Relaxed structures from a DFT study of the ligand transfer O* + CCl4 → O-CCl3* + Cl*, which hands Cl to a top Mo atom (originally bonded to 6 O) on bare α-MoO3(010)

They can include metastable forms and reference structures, such as a clean host or a free molecule. Learned potentials proposed many of the starting structures, and made any amorphous part.

A slab (1 C, 4 Cl, 18 Mo and 54 O atoms), relaxed in r2SCAN+rVV10 with the first 27 atoms held:
77
Lattice="11.0355 0 0 0 11.7096 0 0 0 25" pbc="T T F"
O 2.753 3.767 6
O 6.432 3.767 6
O 10.111 3.767 6
O 2.753 7.671 6
O 6.432 7.671 6
O 10.111 7.671 6
O 2.753 11.574 6
O 6.432 11.574 6
O 10.111 11.574 6
Mo 2.754 3.602 7.657
Mo 6.432 3.602 7.657
Mo 10.111 3.602 7.657
Mo 2.754 7.505 7.657
Mo 6.432 7.505 7.657
Mo 10.111 7.505 7.657
Mo 2.754 11.409 7.657
Mo 6.432 11.409 7.657
Mo 10.111 11.409 7.657
O 2.754 1.868 7.876
O 6.432 1.868 7.876
O 10.111 1.868 7.876
O 2.754 5.771 7.876
O 6.432 5.771 7.876
O 10.111 5.771 7.876
O 2.754 9.674 7.876
O 6.432 9.674 7.876
O 10.111 9.674 7.876
O 0.915 3.896 8.18
O 4.593 3.895 8.181
O 8.271 3.896 8.178
O 0.914 7.799 8.186
O 4.592 7.798 8.18
O 8.272 7.798 8.185
O 0.914 11.7 8.181
O 4.593 11.702 8.18
O 8.272 11.699 8.181
O 2.754 3.889 10.044
O 6.431 3.889 10.044
O 10.111 3.89 10.041
O 2.753 7.793 10.044
O 6.429 7.793 10.036
O 2.755 11.697 10.041
O 6.432 11.696 10.038
O 10.111 7.794 10.056
O 10.113 11.695 10.053
O 0.914 2.018 10.297
O 4.592 2.015 10.313
O 8.272 2.018 10.293
O 0.916 5.917 10.309
O 4.591 5.919 10.31
O 8.27 5.915 10.302
O 0.915 9.822 10.325
O 4.592 9.822 10.306
O 8.27 9.82 10.333
Mo 0.918 0.286 10.565
Mo 4.595 0.281 10.561
Mo 8.272 0.286 10.559
Mo 0.914 4.183 10.561
Mo 4.593 4.185 10.563
Mo 8.272 4.182 10.56
Mo 0.915 8.086 10.565
Mo 4.592 8.089 10.561
Mo 8.266 8.083 10.566
O 4.599 0.129 12.221
O 0.941 0.16 12.225
O 8.256 0.16 12.218
O 0.911 4.034 12.22
O 4.592 4.04 12.223
O 8.275 4.036 12.22
O 0.925 7.929 12.225
O 4.597 7.945 12.221
O 8.239 7.908 12.222
Cl 10.31 9.66 14.098
Cl 7.584 10.199 14.925
Cl 9.605 0.56 15.139
C 9.29 10.532 15.263
Cl 9.684 9.979 16.899

A slab (1 C, 4 Cl, 18 Mo and 54 O atoms), relaxed in r2SCAN+rVV10 with the first 27 atoms held:
77
Lattice="11.0355 0 0 0 11.7096 0 0 0 25" pbc="T T F"
O 2.753 3.767 6
O 6.432 3.767 6
O 10.111 3.767 6
O 2.753 7.671 6
O 6.432 7.671 6
O 10.111 7.671 6
O 2.753 11.574 6
O 6.432 11.574 6
O 10.111 11.574 6
Mo 2.754 3.602 7.657
Mo 6.432 3.602 7.657
Mo 10.111 3.602 7.657
Mo 2.754 7.505 7.657
Mo 6.432 7.505 7.657
Mo 10.111 7.505 7.657
Mo 2.754 11.409 7.657
Mo 6.432 11.409 7.657
Mo 10.111 11.409 7.657
O 2.754 1.868 7.876
O 6.432 1.868 7.876
O 10.111 1.868 7.876
O 2.754 5.771 7.876
O 6.432 5.771 7.876
O 10.111 5.771 7.876
O 2.754 9.674 7.876
O 6.432 9.674 7.876
O 10.111 9.674 7.876
O 0.913 3.892 8.181
O 4.594 3.895 8.18
O 8.273 3.893 8.186
O 0.915 7.799 8.178
O 4.593 7.798 8.181
O 8.271 7.798 8.18
O 0.913 11.704 8.183
O 4.593 11.701 8.177
O 8.271 11.703 8.182
O 2.755 3.891 10.038
O 6.433 3.888 10.044
O 2.755 7.791 10.046
O 6.432 7.792 10.045
O 10.109 7.791 10.042
O 2.755 11.698 10.036
O 6.429 11.697 10.042
O 10.109 11.697 10.045
O 10.111 3.89 10.064
O 0.915 2.02 10.339
O 4.593 2.016 10.304
O 8.271 2.013 10.335
O 0.913 5.922 10.29
O 4.595 5.917 10.313
O 8.271 5.918 10.307
O 0.915 9.817 10.295
O 4.592 9.821 10.314
O 8.271 9.82 10.298
Mo 0.913 0.28 10.557
Mo 4.59 0.283 10.562
Mo 8.268 0.275 10.566
Mo 0.92 4.191 10.568
Mo 4.593 4.182 10.562
Mo 8.271 4.186 10.568
Mo 0.913 8.086 10.559
Mo 4.592 8.087 10.565
Mo 8.271 8.088 10.56
O 0.925 0.095 12.212
O 4.585 0.143 12.222
O 8.252 0.101 12.222
O 4.588 4.031 12.221
O 0.955 4.081 12.228
O 8.254 4.052 12.231
O 0.909 7.946 12.22
O 4.593 7.939 12.225
O 8.275 7.947 12.22
Cl 9.937 2.313 14.055
Cl 1.638 1.8 14.866
C 10.971 1.477 15.234
Cl 10.657 11.446 15.167
Cl 10.598 2.081 16.856

A slab (1 C, 4 Cl, 18 Mo and 54 O atoms), relaxed in r2SCAN+rVV10 with the first 27 atoms held:
77
Lattice="11.0355 0 0 0 11.7096 0 0 0 25" pbc="T T F"
O 2.753 3.767 6
O 6.432 3.767 6
O 10.111 3.767 6
O 2.753 7.671 6
O 6.432 7.671 6
O 10.111 7.671 6
O 2.753 11.574 6
O 6.432 11.574 6
O 10.111 11.574 6
Mo 2.754 3.602 7.657
Mo 6.432 3.602 7.657
Mo 10.111 3.602 7.657
Mo 2.754 7.505 7.657
Mo 6.432 7.505 7.657
Mo 10.111 7.505 7.657
Mo 2.754 11.409 7.657
Mo 6.432 11.409 7.657
Mo 10.111 11.409 7.657
O 2.754 1.868 7.876
O 6.432 1.868 7.876
O 10.111 1.868 7.876
O 2.754 5.771 7.876
O 6.432 5.771 7.876
O 10.111 5.771 7.876
O 2.754 9.674 7.876
O 6.432 9.674 7.876
O 10.111 9.674 7.876
O 0.916 3.892 8.18
O 4.592 3.893 8.187
O 8.27 3.895 8.18
O 0.914 7.799 8.178
O 4.593 7.798 8.179
O 8.271 7.798 8.181
O 0.916 11.704 8.183
O 4.593 11.703 8.182
O 8.271 11.702 8.178
O 6.431 3.889 10.044
O 10.109 3.891 10.038
O 2.755 7.791 10.041
O 6.433 7.792 10.044
O 10.109 7.791 10.044
O 2.756 11.697 10.046
O 6.435 11.697 10.039
O 10.111 11.697 10.033
O 2.753 3.89 10.059
O 0.914 2.019 10.332
O 4.592 2.014 10.336
O 8.272 2.016 10.305
O 0.915 5.922 10.291
O 4.594 5.919 10.3
O 8.27 5.918 10.312
O 0.914 9.818 10.296
O 4.593 9.819 10.299
O 8.272 9.822 10.309
Mo 0.916 0.28 10.556
Mo 4.597 0.276 10.565
Mo 8.275 0.282 10.558
Mo 0.91 4.191 10.566
Mo 4.593 4.187 10.564
Mo 8.271 4.183 10.562
Mo 0.915 8.087 10.558
Mo 4.593 8.087 10.559
Mo 8.272 8.088 10.562
O 0.901 0.101 12.211
O 4.616 0.101 12.221
O 8.28 0.138 12.218
O 8.276 4.032 12.221
O 0.879 4.076 12.226
O 4.608 4.058 12.227
O 0.918 7.945 12.219
O 4.59 7.944 12.219
O 8.271 7.943 12.222
Cl 2.96 2.311 14.065
Cl 0.257 1.736 14.942
Cl 2.307 11.4 15.115
C 1.974 1.424 15.248
Cl 2.39 1.98 16.877

A slab (1 C, 4 Cl, 18 Mo and 54 O atoms), relaxed in r2SCAN+rVV10 with the first 27 atoms held:
77
Lattice="11.0355 0 0 0 11.7096 0 0 0 25" pbc="T T F"
O 2.753 3.767 6
O 6.432 3.767 6
O 10.111 3.767 6
O 2.753 7.671 6
O 6.432 7.671 6
O 10.111 7.671 6
O 2.753 11.574 6
O 6.432 11.574 6
O 10.111 11.574 6
Mo 2.754 3.602 7.657
Mo 6.432 3.602 7.657
Mo 10.111 3.602 7.657
Mo 2.754 7.505 7.657
Mo 6.432 7.505 7.657
Mo 10.111 7.505 7.657
Mo 2.754 11.409 7.657
Mo 6.432 11.409 7.657
Mo 10.111 11.409 7.657
O 2.754 1.868 7.876
O 6.432 1.868 7.876
O 10.111 1.868 7.876
O 2.754 5.771 7.876
O 6.432 5.771 7.876
O 10.111 5.771 7.876
O 2.754 9.674 7.876
O 6.432 9.674 7.876
O 10.111 9.674 7.876
O 0.925 11.681 8.048
O 8.254 0.006 8.175
O 0.915 3.874 8.218
O 4.595 3.884 8.183
O 8.275 3.883 8.193
O 0.915 7.804 8.199
O 4.588 7.82 8.177
O 8.268 7.786 8.168
O 4.606 0.034 8.253
O 6.408 11.691 9.927
O 2.764 3.888 10.035
O 6.427 3.937 10.048
O 6.421 7.762 10.042
O 10.108 7.788 10.015
O 2.733 7.896 10.04
O 2.877 11.681 10.018
O 10.043 11.689 10.015
O 10.131 3.819 10.085
O 4.542 5.98 10.172
O 8.243 9.786 10.225
O 8.308 5.896 10.295
Mo 4.539 0.306 10.429
O 4.61 2.03 10.372
O 8.209 2.022 10.411
O 0.922 5.901 10.364
O 4.66 9.843 10.433
O 0.783 9.926 10.397
Mo 8.199 0.265 10.52
Mo 4.593 4.274 10.523
Mo 8.264 8.073 10.541
Mo 0.886 8.188 10.539
O 1.103 1.835 10.551
Mo 0.93 4.182 10.582
Mo 8.287 4.168 10.588
Mo 4.586 8.099 10.572
Mo 0.518 0.335 11.203
O 8.09 11.634 12.148
O 0.949 4.009 12.242
O 4.595 4.255 12.187
O 4.571 7.847 12.219
O 0.882 7.963 12.19
O 8.279 7.973 12.206
O 4.692 0.185 12.29
O 8.272 4.08 12.252
O 10.564 0.888 12.421
Cl 1.852 10.956 12.745
C 4.818 0.896 13.449
Cl 6.268 1.933 13.402
Cl 3.399 1.949 13.707
Cl 4.953 11.444 14.778

A slab (1 C, 4 Cl, 18 Mo and 54 O atoms), relaxed in r2SCAN+rVV10 with the first 27 atoms held:
77
Lattice="11.0355 0 0 0 11.7096 0 0 0 25" pbc="T T F"
O 2.753 3.767 6
O 6.432 3.767 6
O 10.111 3.767 6
O 2.753 7.671 6
O 6.432 7.671 6
O 10.111 7.671 6
O 2.753 11.574 6
O 6.432 11.574 6
O 10.111 11.574 6
Mo 2.754 3.602 7.657
Mo 6.432 3.602 7.657
Mo 10.111 3.602 7.657
Mo 2.754 7.505 7.657
Mo 6.432 7.505 7.657
Mo 10.111 7.505 7.657
Mo 2.754 11.409 7.657
Mo 6.432 11.409 7.657
Mo 10.111 11.409 7.657
O 2.754 1.868 7.876
O 6.432 1.868 7.876
O 10.111 1.868 7.876
O 2.754 5.771 7.876
O 6.432 5.771 7.876
O 10.111 5.771 7.876
O 2.754 9.674 7.876
O 6.432 9.674 7.876
O 10.111 9.674 7.876
O 0.915 3.896 8.178
O 4.593 3.896 8.181
O 8.271 3.895 8.182
O 0.913 7.799 8.184
O 4.594 7.798 8.179
O 8.272 7.799 8.186
O 0.913 11.699 8.181
O 4.593 11.702 8.18
O 8.272 11.7 8.18
O 2.756 3.89 10.043
O 6.433 3.891 10.043
O 10.112 3.889 10.042
O 2.757 7.793 10.035
O 6.433 7.794 10.044
O 2.754 11.696 10.038
O 6.431 11.695 10.039
O 10.111 7.794 10.053
O 10.109 11.696 10.051
O 0.916 2.019 10.292
O 4.594 2.015 10.311
O 8.271 2.018 10.294
O 0.915 5.914 10.302
O 4.595 5.919 10.312
O 8.272 5.917 10.311
O 0.916 9.821 10.333
O 4.593 9.821 10.304
O 8.272 9.822 10.324
Mo 0.914 0.286 10.559
Mo 4.591 0.28 10.56
Mo 8.268 0.286 10.563
Mo 0.916 4.182 10.56
Mo 4.594 4.185 10.564
Mo 8.273 4.183 10.561
Mo 0.919 8.083 10.564
Mo 4.593 8.088 10.56
Mo 8.272 8.087 10.563
O 4.588 0.128 12.219
O 0.928 0.161 12.218
O 8.246 0.161 12.223
O 0.916 4.036 12.22
O 4.591 4.037 12.223
O 8.278 4.031 12.221
O 0.945 7.908 12.219
O 4.587 7.947 12.221
O 8.262 7.93 12.224
Cl 9.921 9.651 14.1
Cl 1.625 10.17 14.897
Cl 10.65 0.534 15.165
C 10.959 10.504 15.262
Cl 10.587 9.93 16.895

A slab (1 C, 4 Cl, 18 Mo and 54 O atoms), relaxed in r2SCAN+rVV10 with the first 27 atoms held:
77
Lattice="11.0355 0 0 0 11.7096 0 0 0 25" pbc="T T F"
O 2.753 3.767 6
O 6.432 3.767 6
O 10.111 3.767 6
O 2.753 7.671 6
O 6.432 7.671 6
O 10.111 7.671 6
O 2.753 11.574 6
O 6.432 11.574 6
O 10.111 11.574 6
Mo 2.754 3.602 7.657
Mo 6.432 3.602 7.657
Mo 10.111 3.602 7.657
Mo 2.754 7.505 7.657
Mo 6.432 7.505 7.657
Mo 10.111 7.505 7.657
Mo 2.754 11.409 7.657
Mo 6.432 11.409 7.657
Mo 10.111 11.409 7.657
O 2.754 1.868 7.876
O 6.432 1.868 7.876
O 10.111 1.868 7.876
O 2.754 5.771 7.876
O 6.432 5.771 7.876
O 10.111 5.771 7.876
O 2.754 9.674 7.876
O 6.432 9.674 7.876
O 10.111 9.674 7.876
O 0.913 3.892 8.18
O 4.594 3.895 8.18
O 8.273 3.892 8.187
O 0.915 7.799 8.177
O 4.593 7.798 8.181
O 8.271 7.798 8.179
O 0.913 11.704 8.185
O 4.592 11.701 8.177
O 8.272 11.703 8.18
O 2.756 3.891 10.037
O 6.433 3.888 10.044
O 2.756 7.79 10.043
O 6.432 7.792 10.044
O 10.109 7.79 10.04
O 2.755 11.698 10.032
O 6.429 11.696 10.038
O 10.108 11.698 10.044
O 10.112 3.889 10.064
O 0.915 2.02 10.341
O 4.593 2.016 10.304
O 8.271 2.013 10.335
O 0.913 5.922 10.288
O 4.595 5.916 10.313
O 8.27 5.917 10.306
O 0.915 9.815 10.29
O 4.592 9.822 10.31
O 8.271 9.819 10.297
Mo 0.912 0.28 10.553
Mo 4.589 0.282 10.559
Mo 8.267 0.274 10.565
Mo 0.921 4.192 10.568
Mo 4.594 4.182 10.562
Mo 8.271 4.185 10.567
Mo 0.914 8.085 10.557
Mo 4.593 8.088 10.563
Mo 8.272 8.087 10.559
O 0.926 0.089 12.207
O 4.584 0.139 12.219
O 8.249 0.1 12.221
O 4.588 4.03 12.221
O 0.957 4.084 12.228
O 8.254 4.052 12.229
O 0.911 7.947 12.218
O 4.592 7.942 12.222
O 8.275 7.947 12.22
Cl 9.943 2.304 14.04
Cl 1.64 1.785 14.861
C 10.971 1.468 15.224
Cl 10.651 11.438 15.161
Cl 10.594 2.078 16.843

A slab (18 Mo and 54 O atoms), relaxed in r2SCAN+rVV10 with the first 27 atoms held:
72
Lattice="11.0355 0 0 0 11.7096 0 0 0 25" pbc="T T F"
O 2.753 3.767 6
O 6.432 3.767 6
O 10.111 3.767 6
O 2.753 7.671 6
O 6.432 7.671 6
O 10.111 7.671 6
O 2.753 11.574 6
O 6.432 11.574 6
O 10.111 11.574 6
Mo 2.754 3.602 7.657
Mo 6.432 3.602 7.657
Mo 10.111 3.602 7.657
Mo 2.754 7.505 7.657
Mo 6.432 7.505 7.657
Mo 10.111 7.505 7.657
Mo 2.754 11.409 7.657
Mo 6.432 11.409 7.657
Mo 10.111 11.409 7.657
O 2.754 1.868 7.876
O 6.432 1.868 7.876
O 10.111 1.868 7.876
O 2.754 5.771 7.876
O 6.432 5.771 7.876
O 10.111 5.771 7.876
O 2.754 9.674 7.876
O 6.432 9.674 7.876
O 10.111 9.674 7.876
O 0.914 3.895 8.181
O 4.593 3.895 8.181
O 8.271 3.895 8.18
O 0.914 7.798 8.181
O 4.593 7.798 8.181
O 8.271 7.798 8.181
O 0.915 11.701 8.181
O 4.593 11.701 8.181
O 8.271 11.701 8.181
O 2.754 3.889 10.044
O 6.432 3.888 10.045
O 10.111 3.889 10.044
O 2.754 7.792 10.044
O 6.432 7.792 10.044
O 10.111 7.792 10.044
O 2.754 11.696 10.045
O 6.432 11.695 10.046
O 10.111 11.695 10.044
O 0.914 2.014 10.309
O 4.593 2.014 10.309
O 8.272 2.014 10.31
O 0.914 5.918 10.309
O 4.593 5.917 10.31
O 8.271 5.917 10.309
O 0.914 9.82 10.311
O 4.593 9.821 10.312
O 8.272 9.82 10.31
Mo 0.914 0.28 10.563
Mo 4.593 0.28 10.564
Mo 8.272 0.28 10.563
Mo 0.914 4.183 10.562
Mo 4.593 4.183 10.562
Mo 8.271 4.183 10.563
Mo 0.914 8.086 10.563
Mo 4.593 8.086 10.563
Mo 8.271 8.086 10.562
O 0.914 0.135 12.222
O 4.594 0.135 12.224
O 8.272 0.134 12.222
O 0.915 4.037 12.221
O 4.592 4.036 12.222
O 8.272 4.038 12.223
O 0.914 7.939 12.222
O 4.593 7.938 12.222
O 8.271 7.939 12.222
